Relaxed structures from a DFT study of an O vacancy near the interface of amorphous HfO2 on amorphous In3GaZn2O8

They can include metastable forms and reference structures, such as a clean host or a free molecule. Learned potentials proposed many of the starting structures, and made any amorphous part.

A periodic cell (Ga10Hf40In30O159Zn20, charge +1, net moment 1 μB), relaxed in r2SCAN:
259
Lattice="11 0 0 0 11 0 0 0 26.6804" pbc="T T T"
O 7.839 0.805 0.05
In 1.61 9.285 0.205
O 4.347 5.697 0.331
O 4.974 0.075 0.57
O 3.323 8.244 0.644
Ga 0.769 4.13 0.744
In 9.559 1.86 0.926
O 10.361 5.483 0.864
Zn 5.042 1.96 1.095
O 0.011 7.891 1.146
O 7.084 5.561 1.409
Zn 6.743 7.495 1.529
O 7.663 9.277 1.472
In 9.723 9.544 1.736
O 0.543 2.647 1.919
O 1.805 5.161 1.944
In 4.631 9.541 1.936
O 0.726 10.263 1.868
In 1.863 1.017 2.02
Zn 7.169 0.336 2.062
In 3.551 6.524 2.058
O 3.549 2.22 2.418
O 6.433 2.448 2.407
Zn 5.933 4.287 2.417
In 8.854 5.137 2.422
Ga 0.609 6.563 2.378
O 9.143 0.448 2.464
O 9.116 3.131 2.786
O 5.205 7.69 2.779
O 3.065 10.488 3.011
O 2.003 7.477 3.161
Zn 3.01 3.843 3.311
O 4.544 5.089 3.416
O 5.796 10.756 3.376
O 10.326 6.12 3.586
Zn 4.263 0.916 3.828
In 1.465 9.339 3.778
O 10.21 9.14 3.866
Zn 7.606 2.396 3.954
In 10.981 3.272 4.017
O 0.671 1.2 4.249
O 7.774 5.607 4.218
In 9.85 0.141 4.543
O 1.802 4.017 4.748
In 5.655 6.605 4.686
In 9.129 7.462 4.714
O 7.171 8.125 4.788
O 7.917 0.707 4.954
In 6.57 9.988 5.26
O 3.469 1.371 5.473
O 9.774 3.717 5.62
O 3.724 6.935 5.644
O 7.012 3.103 5.698
O 1.795 9.355 5.819
Ga 8.033 4.665 5.854
In 1.514 1.084 6.25
In 2.555 5.262 6.251
O 4.683 9.736 6.254
O 6.261 5.546 6.373
O 10.593 0.048 6.529
Ga 3.31 8.489 6.541
O 9.828 7.966 6.581
Ga 4.236 0.433 6.887
Zn 5.463 3.606 6.886
In 7.582 1.427 7
Zn 0.253 9.178 7.019
O 7.378 10.345 7.183
O 5.522 1.592 7.429
O 3.789 4.248 7.521
O 8.774 5.312 7.454
O 0.964 5.551 7.492
In 10.548 3.98 7.664
O 2.725 0.299 7.903
O 0.837 2.25 7.916
Ga 9.118 7.039 7.967
O 9.059 2.344 8.079
Zn 6.331 6.072 8.192
O 2.842 8.096 8.281
In 10.29 0.598 8.575
O 6.309 4.094 8.807
O 7.514 7.551 8.774
O 0.483 9.78 8.878
Zn 1.458 6.731 8.991
In 7.001 9.664 9.087
O 10.402 7.034 9.295
Zn 5.385 1.3 9.431
Zn 2.119 1.948 9.358
In 2.626 9.801 9.534
In 4.296 4.465 9.576
O 4.943 10.369 9.61
O 7.263 1.214 9.676
O 9.03 10.033 9.725
In 7.999 3.378 9.752
O 10.036 4.25 9.803
O 3.969 2.445 9.901
O 5.261 6.432 9.854
O 2.636 5.657 10.252
Ga 10.498 8.808 10.268
O 10.41 1.202 10.533
O 1.335 8.032 10.716
O 2.308 0.459 10.752
Ga 9.802 5.916 10.79
In 7.005 7.072 11.021
In 3.755 7.208 11.119
In 8.489 0.568 11.233
O 1.646 2.961 11.206
O 8.005 5.267 11.176
O 6.638 9.1 11.173
O 9.165 7.669 11.348
In 10.595 3.037 11.584
O 3.53 9.161 11.649
Ga 5.141 10.124 11.579
Zn 0.749 0.392 11.839
O 8.484 2.692 11.766
In 3.563 1.913 11.944
O 4.059 4.075 12.101
In 2.034 4.791 12.116
O 10.807 9.701 12.092
O 5.442 0.882 12.243
O 10.874 5.247 12.189
O 5.395 6.777 12.569
In 1.366 8.374 12.8
Zn 8.071 4.219 12.9
O 8.066 10.705 13.033
In 9.137 8.806 13.113
O 10.843 1.522 13.167
O 2.592 6.601 13.215
Ga 5.002 5.102 13.259
O 2.647 1.004 13.614
O 5.222 9.85 13.705
O 6.419 4.099 13.797
O 10.728 7.524 13.89
O 1.25 3.947 13.98
Zn 5.876 8.042 14.033
O 7.733 7.712 14.089
Hf 6.391 0.397 14.22
O 9.217 4.611 14.411
Hf 10.995 5.608 14.373
Zn 3.406 10.369 14.379
Zn 9.808 0.729 14.669
Hf 1.206 2.048 14.694
O 2.252 8.781 14.717
O 4.352 5.291 15.011
O 5.233 1.925 15.091
Hf 3.179 6.98 15.334
O 8.131 0.365 15.399
O 0.535 10.98 15.4
Zn 8.304 6.713 15.566
O 10.44 2.424 15.682
O 4.913 7.99 15.729
Hf 5.856 3.884 15.759
O 1.513 5.932 15.836
O 2.496 2.366 16.246
O 5.887 10.753 16.209
O 10.017 5.949 16.269
O 7.524 2.769 16.355
Hf 9.264 3.87 16.418
O 7.015 5.409 16.391
O 3.18 10.682 16.369
Hf 1.372 9.742 16.663
Hf 4.385 1.212 16.833
O 7.67 7.918 17.073
Hf 7.862 0.886 17.307
O 2.554 7.805 17.314
O 10.853 8.262 17.336
Hf 5.873 8.945 17.278
O 4.708 3.412 17.367
O 0.163 4.098 17.596
Hf 0.638 6.373 17.641
O 9.591 10.658 17.657
Hf 2.029 3.271 17.933
O 8.662 4.607 18.234
O 5.997 1.281 18.299
O 9.242 2.019 18.329
Hf 9.107 8.789 18.319
Hf 7.108 5.987 18.361
O 5.332 7.299 18.407
O 7.313 10.048 18.505
O 1.402 10.595 18.517
O 3.405 1.849 18.69
O 2.22 5.168 18.704
O 4.655 9.787 18.766
O 0.89 2.076 19.089
Hf 3.533 8.053 19.182
Hf 10.522 0.498 19.296
Hf 5.244 2.967 19.422
Hf 10.088 3.63 19.437
O 6.105 4.735 19.438
O 10.695 5.838 19.517
O 8.376 7.157 19.488
O 1.484 7.692 19.745
O 10.158 9.383 19.937
Hf 2.643 0.537 20.079
Hf 6.253 10.972 20.142
O 6.82 2.224 20.521
Hf 1.552 5.745 20.607
O 3.698 6.615 20.601
O 4.585 1.028 20.765
O 9.921 1.917 20.765
O 8.762 4.436 20.777
O 2.991 9.568 20.758
O 0.774 0.093 21.019
O 0.569 3.962 21.009
O 8.011 10.843 21.033
O 4.314 3.677 21.115
Hf 9.316 6.322 21.146
Hf 0.749 9.013 21.215
O 2.365 1.901 21.639
O 5.862 9.586 21.673
O 0.131 6.947 21.896
Hf 7.477 3.409 21.956
Hf 0.431 2.106 22.059
Hf 4.436 5.494 22.144
O 8.031 7.604 22.067
O 6.44 5.14 22.383
O 2.323 5.608 22.482
Hf 7.968 9.572 22.515
Hf 4.053 9.196 22.631
Hf 4.131 2.172 22.661
O 10.095 9.376 22.733
O 2.025 8.549 22.826
O 8.88 5.382 23.102
O 4.029 0.114 23.178
O 4.83 7.318 23.238
O 6.165 2.297 23.253
O 8.775 2.632 23.346
O 4.071 4.083 23.601
O 0.621 0.645 23.715
Hf 1.423 6.848 23.748
O 0.386 3.2 23.799
Hf 7.252 6.578 23.752
O 8.493 10.923 24.183
O 7.165 8.602 24.266
Hf 9.688 4.149 24.524
O 3.213 1.942 24.628
Hf 10.407 10.232 24.551
Hf 7.423 1.696 24.747
O 10.984 5.851 24.81
O 3.817 9.198 24.808
O 6.075 0.142 24.953
O 5.804 5.819 25.023
O 2.826 6.261 25.033
O 0.58 8.47 25.174
Hf 4.075 0.148 25.284
Hf 1.131 1.873 25.295
O 8.413 6.289 25.482
O 8.077 3.447 25.644
Hf 3.833 4.256 25.571
Hf 4.485 7.351 25.55
Hf 7.276 9.762 25.996
O 10.723 0.556 26.145
Hf 10.099 7.089 26.115
O 9.263 9.069 26.05
O 10.599 3.141 26.211
O 5.354 3.135 26.275
O 2.125 3.524 26.309
Zn 6.777 4.72 26.325
O 2.307 0.317 26.47
O 5.898 8.38 26.634

A periodic cell (Ga10Hf40In30O159Zn20), relaxed in r2SCAN:
259
Lattice="11 0 0 0 11 0 0 0 26.6804" pbc="T T T"
O 7.889 0.828 0.063
O 4.362 5.708 0.309
In 1.677 9.291 0.268
O 4.966 0.031 0.554
Ga 0.827 4.103 0.729
O 3.398 8.246 0.671
O 10.431 5.475 0.859
In 9.608 1.86 0.955
Zn 5 1.911 1.081
O 0.082 7.873 1.183
O 7.049 5.521 1.399
Zn 6.795 7.5 1.519
O 7.671 9.326 1.477
In 9.762 9.5 1.805
O 0.531 2.682 1.944
O 1.876 5.116 1.943
O 0.785 10.256 1.926
In 4.647 9.555 1.996
Zn 7.22 0.33 2.088
In 3.615 6.507 2.057
In 1.778 1.04 2.347
O 3.526 2.207 2.435
Zn 5.954 4.219 2.417
In 8.855 5.181 2.377
Ga 0.659 6.506 2.385
O 9.208 0.434 2.49
O 6.36 2.352 2.474
O 9.077 3.16 2.763
O 5.259 7.686 2.782
O 3.101 10.473 3.135
O 2.06 7.405 3.188
Zn 3.024 3.852 3.337
O 4.579 5.069 3.422
O 5.848 10.726 3.414
O 10.454 5.909 3.636
Zn 4.385 0.971 3.815
Zn 7.643 2.372 3.949
O 10.299 9.117 3.917
In 1.547 9.243 3.877
In 10.944 3.472 4.012
O 7.816 5.6 4.217
O 0.665 1.334 4.275
In 9.919 0.142 4.575
In 5.697 6.585 4.684
In 9.181 7.415 4.686
O 1.841 3.943 4.829
O 7.205 8.086 4.872
O 7.974 0.689 4.968
In 6.624 9.96 5.3
O 3.527 1.412 5.444
O 7.016 3.075 5.682
O 9.758 3.707 5.672
O 3.806 6.895 5.745
Ga 8.029 4.649 5.853
O 1.856 9.143 5.919
In 1.556 1.347 6.243
In 2.583 5.251 6.286
O 4.726 9.724 6.32
O 6.259 5.477 6.36
O 10.721 0.103 6.545
O 9.836 8.002 6.564
Ga 3.407 8.433 6.663
Ga 4.245 0.44 6.854
Zn 5.455 3.573 6.871
In 7.606 1.437 6.991
Zn 0.273 9.204 7.02
O 7.441 10.357 7.21
O 5.543 1.571 7.439
O 3.777 4.179 7.544
O 8.742 5.359 7.456
O 0.959 5.593 7.479
In 10.513 4.035 7.698
O 2.711 0.382 7.841
Ga 9.094 7.104 7.944
O 0.843 2.357 7.953
O 9.062 2.338 8.11
Zn 6.434 6.027 8.162
O 3 8.098 8.477
In 10.326 0.609 8.586
O 6.338 4.042 8.801
O 7.502 7.594 8.769
O 0.525 9.768 8.904
Zn 1.369 6.7 9.024
In 7.023 9.714 9.113
O 10.354 7.046 9.288
Zn 5.397 1.315 9.437
Zn 2.087 2.085 9.413
In 2.637 9.974 9.469
In 4.343 4.444 9.583
O 4.902 10.395 9.613
O 7.267 1.159 9.719
O 9.071 10.043 9.743
In 8.008 3.353 9.786
O 10.021 4.27 9.823
O 5.323 6.386 9.772
O 3.979 2.446 9.924
O 2.665 5.646 10.199
Ga 10.507 8.8 10.29
O 10.433 1.242 10.536
In 3.735 7.383 10.64
O 2.283 0.539 10.754
Ga 9.774 5.936 10.805
O 1.267 7.895 10.753
In 6.977 7.083 11.041
O 1.638 3.027 11.205
O 7.98 5.28 11.184
O 6.579 9.107 11.15
In 8.542 0.573 11.265
O 9.139 7.686 11.356
In 10.6 3.071 11.64
O 3.46 9.162 11.604
Ga 5.09 10.137 11.589
O 8.483 2.701 11.793
Zn 0.749 0.396 11.869
In 3.554 1.957 11.97
O 4.042 4.094 12.1
In 2.04 4.867 12.089
O 10.827 9.694 12.087
O 5.415 0.9 12.242
O 10.86 5.271 12.19
O 5.249 6.826 12.469
In 1.376 8.347 12.8
Zn 8.09 4.257 12.922
O 8.052 10.683 13.036
In 9.133 8.801 13.134
O 10.797 1.513 13.171
Ga 4.984 5.162 13.221
O 2.27 6.493 13.447
O 2.597 0.997 13.583
O 5.179 9.857 13.663
O 6.408 4.164 13.762
O 1.214 3.91 13.949
O 10.69 7.572 13.944
Zn 5.814 8.031 13.943
O 7.674 7.671 14.021
Hf 6.362 0.409 14.202
O 9.257 4.649 14.411
Hf 0.075 5.653 14.391
Zn 3.374 10.376 14.359
Zn 9.779 0.722 14.697
Hf 1.177 2.05 14.693
O 2.252 8.778 14.723
O 4.34 5.313 14.984
O 5.226 1.946 15.063
O 8.082 0.405 15.399
Hf 3.127 6.958 15.38
O 0.48 10.947 15.385
Zn 8.315 6.71 15.513
O 10.422 2.42 15.692
Hf 5.846 3.907 15.727
O 4.894 7.975 15.664
O 1.53 5.841 15.951
O 2.479 2.404 16.218
O 5.839 10.761 16.158
O 7.517 2.804 16.349
O 10.034 5.981 16.276
O 3.113 10.751 16.31
Hf 9.272 3.9 16.409
O 7.001 5.438 16.365
Hf 1.367 9.743 16.647
Hf 4.361 1.233 16.82
O 7.664 7.937 17.023
Hf 5.832 8.93 17.173
Hf 7.814 0.923 17.313
O 4.712 3.413 17.325
O 2.538 7.828 17.327
O 10.826 8.299 17.373
O 0.126 4.092 17.616
O 9.515 10.678 17.649
Hf 0.641 6.426 17.692
Hf 2.007 3.311 17.907
O 8.63 4.624 18.227
O 5.965 1.275 18.295
O 9.231 2.044 18.304
Hf 7.095 6.013 18.329
Hf 9.054 8.806 18.31
O 5.327 7.375 18.402
O 4.522 9.881 18.529
O 7.252 10.028 18.495
O 1.311 10.651 18.478
O 3.38 1.893 18.662
O 2.203 5.158 18.735
O 0.901 2.11 19.125
Hf 10.498 0.536 19.241
Hf 3.591 8.126 19.288
Hf 5.263 2.997 19.411
Hf 10.053 3.642 19.439
O 5.998 4.823 19.36
O 10.683 5.839 19.519
O 8.374 7.172 19.474
O 1.466 7.685 19.715
O 10.025 9.468 19.993
Hf 5.946 10.697 20.022
Hf 2.539 0.637 20.052
O 6.835 2.416 20.508
Hf 1.542 5.745 20.625
O 3.634 6.596 20.631
O 4.546 1.017 20.704
O 9.852 1.909 20.746
O 2.764 9.66 20.692
O 8.741 4.47 20.761
O 5.182 9.056 20.938
O 0.685 0.148 21.003
O 0.516 3.963 21.036
O 4.294 3.662 21.106
Hf 9.317 6.323 21.126
Hf 0.733 9.048 21.161
O 7.417 10.681 21.346
O 2.342 1.893 21.691
O 0.124 6.952 21.885
Hf 7.511 3.433 21.999
Hf 0.379 2.108 22.07
Hf 4.435 5.466 22.141
O 8.06 7.6 22.074
O 6.441 5.16 22.363
O 2.308 5.585 22.502
Hf 4.177 2.131 22.629
Hf 3.962 9.107 22.552
Hf 8.232 9.523 22.632
O 2.003 8.535 22.78
O 10.242 9.388 22.782
O 4.207 0.02 23.093
O 8.862 5.333 23.115
O 4.845 7.307 23.24
O 6.213 2.313 23.285
O 8.878 2.574 23.333
O 4.09 4.051 23.59
O 0.643 0.649 23.724
O 0.455 3.197 23.809
Hf 7.264 6.566 23.759
Hf 1.426 6.836 23.758
O 7.252 8.633 24.218
O 8.623 10.904 24.256
Hf 9.753 4.114 24.516
O 3.276 1.86 24.559
Hf 7.499 1.671 24.738
Hf 10.533 10.235 24.661
O 10.985 5.848 24.798
O 3.815 9.148 24.783
O 6.158 0.124 24.966
O 5.816 5.783 25.002
O 2.838 6.251 25.024
Hf 4.13 0.077 25.228
O 0.637 8.444 25.212
Hf 1.221 1.837 25.304
O 8.428 6.341 25.491
O 8.103 3.45 25.598
Hf 3.883 4.265 25.561
Hf 4.505 7.347 25.55
Hf 7.344 9.766 26.017
Hf 10.136 7.083 26.14
O 9.323 9.058 26.093
O 10.787 0.554 26.197
O 10.645 3.123 26.206
O 2.332 0.214 26.297
O 5.362 3.14 26.32
O 2.19 3.492 26.293
Zn 6.802 4.697 26.316
O 5.998 8.325 26.556

A periodic cell (Ga10Hf40In30O159Zn20, charge +2), relaxed in r2SCAN:
259
Lattice="11 0 0 0 11 0 0 0 26.6804" pbc="T T T"
O 7.867 0.814 0.03
In 1.591 9.319 0.205
O 4.323 5.824 0.351
O 5.004 0.044 0.565
Ga 0.741 4.148 0.74
O 3.3 8.299 0.67
In 9.559 1.863 0.93
O 10.315 5.487 0.873
Zn 4.994 1.871 1.13
O 10.985 7.905 1.148
O 7.107 5.615 1.392
Zn 6.708 7.519 1.53
O 7.656 9.284 1.48
In 9.704 9.562 1.727
O 0.53 2.663 1.924
O 1.772 5.185 1.932
O 0.703 10.274 1.879
In 1.834 1.024 2.046
Zn 5.73 4.244 1.951
In 4.609 9.548 1.958
Zn 7.154 0.389 2.078
In 3.507 6.562 2.092
O 6.434 2.42 2.379
Ga 0.572 6.57 2.368
O 9.133 0.458 2.465
O 3.521 2.199 2.455
In 8.802 5.122 2.458
O 9.107 3.129 2.807
O 5.184 7.701 2.795
O 3.036 10.486 3.026
O 1.953 7.479 3.183
Zn 3.046 3.849 3.333
O 4.586 5.059 3.295
O 5.771 10.757 3.383
O 10.279 6.157 3.566
In 1.425 9.346 3.776
Zn 4.234 0.895 3.863
O 10.177 9.157 3.869
Zn 7.518 2.433 3.953
In 10.981 3.272 4.017
O 0.652 1.194 4.249
O 7.796 5.633 4.263
In 9.814 0.16 4.544
In 5.675 6.541 4.638
O 1.801 4.039 4.727
In 9.112 7.469 4.733
O 7.158 8.127 4.747
O 7.882 0.714 4.944
In 6.553 9.977 5.254
O 3.445 1.367 5.497
O 9.787 3.72 5.62
O 3.725 6.914 5.599
O 7.017 3.103 5.719
O 1.781 9.355 5.806
Ga 8.036 4.658 5.875
O 4.665 9.733 6.23
In 1.499 1.044 6.26
In 2.554 5.259 6.26
O 6.252 5.544 6.372
O 10.572 0.033 6.519
Ga 3.304 8.469 6.505
O 9.824 7.954 6.588
Ga 4.223 0.418 6.905
Zn 5.462 3.596 6.904
In 7.574 1.41 7.01
Zn 0.252 9.163 7.025
O 7.368 10.325 7.169
O 5.515 1.577 7.422
O 3.789 4.25 7.525
O 8.778 5.299 7.464
O 0.959 5.541 7.489
In 10.553 3.965 7.672
O 2.71 0.27 7.908
O 0.834 2.23 7.91
Ga 9.117 7.025 7.978
O 9.06 2.333 8.067
Zn 6.31 6.071 8.192
O 2.82 8.083 8.239
In 10.282 0.587 8.577
O 6.307 4.085 8.804
O 7.509 7.539 8.766
O 0.474 9.773 8.871
Zn 1.46 6.72 8.995
In 6.997 9.648 9.081
O 10.405 7.023 9.296
Zn 5.387 1.288 9.438
Zn 2.112 1.926 9.361
In 2.621 9.769 9.538
In 4.294 4.453 9.59
O 4.946 10.355 9.593
O 7.268 1.208 9.656
O 9.024 10.024 9.714
In 8 3.375 9.751
O 10.038 4.237 9.8
O 3.966 2.43 9.89
O 5.259 6.421 9.859
O 2.635 5.652 10.251
Ga 10.494 8.801 10.268
O 10.408 1.19 10.531
O 2.307 0.44 10.747
O 1.341 8.038 10.702
Ga 9.803 5.905 10.793
In 7.008 7.061 11.024
In 3.762 7.184 11.149
In 8.483 0.559 11.229
O 1.647 2.947 11.2
O 8.007 5.256 11.171
O 6.639 9.089 11.165
O 9.166 7.66 11.345
In 10.596 3.023 11.587
O 3.538 9.148 11.636
Ga 5.145 10.113 11.575
Zn 0.751 0.382 11.84
O 8.481 2.682 11.759
In 3.564 1.899 11.937
O 4.067 4.07 12.084
In 2.035 4.777 12.115
O 10.807 9.69 12.086
O 5.447 0.872 12.227
O 10.876 5.233 12.185
O 5.411 6.764 12.574
In 1.369 8.367 12.795
Zn 8.075 4.207 12.901
O 8.063 10.694 13.026
In 9.142 8.799 13.113
O 10.849 1.514 13.166
O 2.607 6.597 13.196
Ga 5.009 5.087 13.258
O 2.654 0.996 13.609
O 5.227 9.843 13.701
O 6.423 4.082 13.796
O 10.735 7.511 13.88
O 1.259 3.94 13.976
Zn 5.885 8.037 14.037
O 7.741 7.703 14.089
Hf 6.398 0.39 14.219
O 9.22 4.601 14.411
Hf 10.998 5.597 14.373
Zn 3.412 10.362 14.38
Zn 9.82 0.725 14.676
Hf 1.217 2.04 14.694
O 2.259 8.772 14.712
O 4.357 5.284 15.006
O 5.238 1.917 15.092
Hf 3.188 6.976 15.333
O 8.139 0.358 15.395
O 0.548 10.976 15.402
Zn 8.309 6.704 15.567
O 10.452 2.422 15.68
O 4.922 7.984 15.731
Hf 5.862 3.877 15.761
O 1.521 5.929 15.831
O 2.507 2.355 16.245
O 5.898 10.747 16.21
O 10.024 5.94 16.268
O 7.53 2.762 16.355
Hf 9.27 3.86 16.421
O 7.021 5.402 16.394
O 3.192 10.671 16.372
Hf 1.382 9.738 16.667
Hf 4.394 1.205 16.833
O 7.678 7.911 17.076
Hf 7.872 0.881 17.303
O 2.564 7.798 17.315
O 10.863 8.255 17.338
Hf 5.884 8.939 17.28
O 4.714 3.41 17.371
O 0.175 4.096 17.598
Hf 0.647 6.366 17.636
O 9.603 10.653 17.654
Hf 2.044 3.269 17.93
O 8.671 4.602 18.24
O 6.007 1.28 18.303
O 9.259 2.019 18.317
Hf 9.117 8.786 18.317
Hf 7.115 5.98 18.363
O 5.339 7.291 18.41
O 7.323 10.045 18.503
O 1.413 10.592 18.523
O 3.416 1.848 18.695
O 2.232 5.164 18.71
O 4.669 9.78 18.774
O 0.91 2.077 19.095
Hf 3.546 8.046 19.182
Hf 10.538 0.497 19.289
Hf 5.25 2.964 19.426
Hf 10.101 3.626 19.435
O 6.119 4.727 19.449
O 10.709 5.836 19.521
O 8.386 7.153 19.488
O 1.497 7.69 19.751
O 10.167 9.381 19.939
Hf 2.653 0.546 20.088
Hf 6.258 10.97 20.137
O 6.829 2.225 20.525
Hf 1.562 5.741 20.608
O 3.703 6.61 20.612
O 4.596 1.032 20.774
O 9.934 1.912 20.752
O 8.781 4.439 20.785
O 3.001 9.572 20.764
O 0.785 0.097 21.025
O 0.576 3.958 21.019
O 8.019 10.846 21.026
O 4.335 3.677 21.142
Hf 9.328 6.326 21.14
Hf 0.763 9.015 21.207
O 2.379 1.904 21.663
O 5.871 9.592 21.678
Hf 7.477 3.424 21.943
O 0.141 6.943 21.903
Hf 0.437 2.107 22.055
O 8.036 7.611 22.061
Hf 4.434 5.495 22.161
O 6.441 5.157 22.381
O 2.326 5.598 22.494
Hf 7.982 9.575 22.502
Hf 4.059 9.204 22.623
Hf 4.146 2.182 22.681
O 10.114 9.371 22.735
O 2.03 8.546 22.83
O 8.874 5.396 23.115
O 4.036 0.123 23.189
O 4.844 7.333 23.237
O 6.192 2.31 23.271
O 8.822 2.628 23.299
O 4.1 4.088 23.647
O 0.65 0.648 23.732
Hf 7.232 6.604 23.729
Hf 1.419 6.849 23.74
O 0.413 3.201 23.807
O 8.523 10.918 24.164
O 7.165 8.627 24.264
Hf 9.711 4.143 24.491
Hf 10.434 10.227 24.544
Hf 7.495 1.669 24.697
O 3.264 1.954 24.682
O 10.977 5.859 24.819
O 3.793 9.206 24.806
O 6.089 0.177 24.959
O 5.786 5.844 25.028
O 2.827 6.265 25.039
O 0.583 8.475 25.186
Hf 4.084 0.141 25.285
Hf 1.151 1.88 25.308
O 8.382 6.321 25.49
O 8.063 3.446 25.587
Hf 3.813 4.342 25.609
Hf 4.48 7.389 25.563
Hf 7.279 9.776 26.001
Hf 10.086 7.093 26.12
O 9.265 9.085 26.059
O 10.748 0.554 26.156
O 10.583 3.142 26.212
O 2.107 3.566 26.303
Zn 6.921 4.847 26.253
O 2.327 0.336 26.502
O 5.889 8.412 26.636
O 5.283 3.398 26.657
